Relaxed structures: I41/amd Sn(110) on P63/mmc PtSb(10-10)

7 cells of Sn(110) on 4 of PtSb(10-10), with [1-10] along [1-210]; the film is strained by +0.8% and −1.0% in the plane and +0.1% along its normal. The learned potential PET-MAD placed the film on the substrate, for up to three pairs of terminations. DFT then relaxed up to 6 Å on each side of the interface, with the rest of the substrate held and the rest of the film rigid, and the same atoms of each slab alone.

The interface (Pt32Sb32Sn42), relaxed in r2SCAN+rVV10:
106
Lattice="-8.3199 0 0 -4.16 -11.0406 0 0 0 38.4" pbc="T T F"
Sb -8.32 -9.662 6.689
Sb -4.16 -9.662 6.689
Sb -8.32 -4.142 6.689
Sb -4.16 -4.142 6.689
Pt -10.406 -11.035 7.903
Pt -6.246 -11.035 7.903
Pt -10.402 -8.294 7.901
Pt -6.242 -8.294 7.901
Pt -6.246 -5.515 7.903
Pt -2.086 -5.515 7.903
Pt -6.242 -2.774 7.901
Pt -2.082 -2.774 7.901
Sb -8.321 -6.904 8.945
Sb -4.161 -6.904 8.945
Sb -8.321 -1.383 8.945
Sb -4.161 -1.383 8.945
Sb -10.4 -9.662 10.228
Sb -6.24 -9.662 10.228
Sb -6.24 -4.142 10.228
Sb -2.08 -4.142 10.228
Pt -8.32 -8.276 11.392
Pt -4.16 -8.276 11.392
Pt -8.321 -5.525 11.389
Pt -4.161 -5.525 11.389
Pt -8.32 -2.756 11.392
Pt -4.16 -2.756 11.392
Pt -4.161 -0.004 11.389
Pt -0.001 -0.004 11.389
Sb -10.4 -6.9 12.578
Sb -6.24 -6.9 12.578
Sb -6.24 -1.38 12.578
Sb -2.08 -1.38 12.578
Sb -8.32 -9.661 13.778
Sb -4.16 -9.661 13.778
Sb -8.32 -4.14 13.778
Sb -4.16 -4.14 13.778
Pt -10.407 -11.034 14.972
Pt -6.218 -11.039 14.976
Pt -10.414 -8.27 14.98
Pt -6.236 -8.279 14.999
Pt -6.226 -5.526 14.981
Pt -2.081 -5.516 14.997
Pt -6.234 -2.763 14.973
Pt -2.106 -2.759 14.986
Sb -8.32 -6.898 16.137
Sb -8.32 -1.419 16.133
Sb -4.163 -1.347 16.133
Sb -4.157 -6.894 16.215
Sb -10.42 -9.623 17.361
Sb -6.219 -9.624 17.379
Sb -6.22 -4.148 17.365
Sb -2.103 -4.15 17.387
Pt -4.163 -2.728 18.447
Pt -8.318 -0.008 18.406
Pt -8.299 -11.001 18.497
Pt -8.332 -8.278 18.507
Pt -8.318 -5.509 18.483
Pt -8.342 -2.783 18.536
Pt -4.157 -8.287 18.622
Pt -4.156 -5.49 18.612
Sb -6.247 -1.353 19.637
Sb -6.296 -6.918 19.749
Sb -2.072 -1.359 19.695
Sb -10.347 -6.856 19.766
Sn -8.399 -9.801 21.029
Sn -8.242 -4.031 21.039
Sn -4.168 -8.876 21.304
Sn -4.212 -4.889 21.299
Sn -4.234 -2.009 21.839
Sn -8.215 -0.712 21.872
Sn -8.25 -6.921 22.192
Sn -6.339 -9.237 23.439
Sn -2.023 -4.373 23.412
Sn -10.784 -7.576 23.534
Sn -10.25 -10.542 23.611
Sn -6.469 -2.902 23.585
Sn -5.987 -5.849 23.685
Sn -2.117 -1.264 23.829
Sn -4.219 -9.996 25.629
Sn -8.396 -5.266 25.65
Sn -4.178 -3.695 25.62
Sn -8.359 -8.4 25.651
Sn -4.244 -0.515 25.736
Sn -4.212 -6.865 25.788
Sn -8.356 -2.126 25.753
Sn -6.317 -10.716 27.729
Sn -10.477 -9.139 27.729
Sn -6.317 -7.562 27.729
Sn -10.477 -5.984 27.729
Sn -6.317 -4.407 27.729
Sn -2.157 -2.83 27.729
Sn -6.317 -1.253 27.729
Sn -8.395 -9.937 29.857
Sn -4.235 -8.359 29.857
Sn -8.395 -6.782 29.857
Sn -4.235 -5.205 29.857
Sn -8.395 -3.628 29.857
Sn -4.235 -2.05 29.857
Sn -8.395 -0.473 29.857
Sn -10.475 -10.72 31.832
Sn -6.315 -9.143 31.832
Sn -10.475 -7.565 31.832
Sn -6.315 -5.988 31.832
Sn -2.155 -4.411 31.832
Sn -6.315 -2.834 31.832
Sn -2.155 -1.256 31.832

The strained slab of I41/amd Sn(110) alone (Sn42), relaxed in r2SCAN+rVV10:
42
Lattice="-8.3199 0 0 -4.16 -11.0406 0 0 0 24" pbc="T T F"
Sn -8.083 -10.594 6.825
Sn -3.922 -9.018 6.828
Sn -8.083 -7.44 6.825
Sn -3.921 -5.863 6.826
Sn -8.083 -4.286 6.826
Sn -3.922 -2.709 6.827
Sn -8.081 -1.132 6.826
Sn -10.362 -10.63 8.744
Sn -6.205 -9.053 8.743
Sn -10.362 -7.476 8.744
Sn -6.203 -5.899 8.743
Sn -2.043 -4.322 8.745
Sn -6.203 -2.744 8.744
Sn -2.043 -1.167 8.743
Sn -4.123 -10.38 11.005
Sn -8.283 -8.803 11.005
Sn -4.123 -7.226 11.005
Sn -8.283 -5.649 11.005
Sn -4.123 -4.071 11.006
Sn -8.283 -2.494 11.005
Sn -4.123 -0.917 11.005
Sn -6.363 -10.685 13.016
Sn -10.523 -9.108 13.016
Sn -6.363 -7.531 13.016
Sn -10.523 -5.953 13.016
Sn -6.363 -4.376 13.016
Sn -2.203 -2.799 13.016
Sn -6.363 -1.222 13.016
Sn -8.441 -9.905 15.144
Sn -4.281 -8.328 15.144
Sn -8.441 -6.751 15.144
Sn -4.281 -5.174 15.144
Sn -8.441 -3.596 15.144
Sn -4.281 -2.019 15.144
Sn -8.441 -0.442 15.144
Sn -10.521 -10.689 17.12
Sn -6.361 -9.111 17.12
Sn -10.521 -7.534 17.12
Sn -6.361 -5.957 17.12
Sn -2.201 -4.38 17.12
Sn -6.361 -2.802 17.12
Sn -2.201 -1.225 17.12
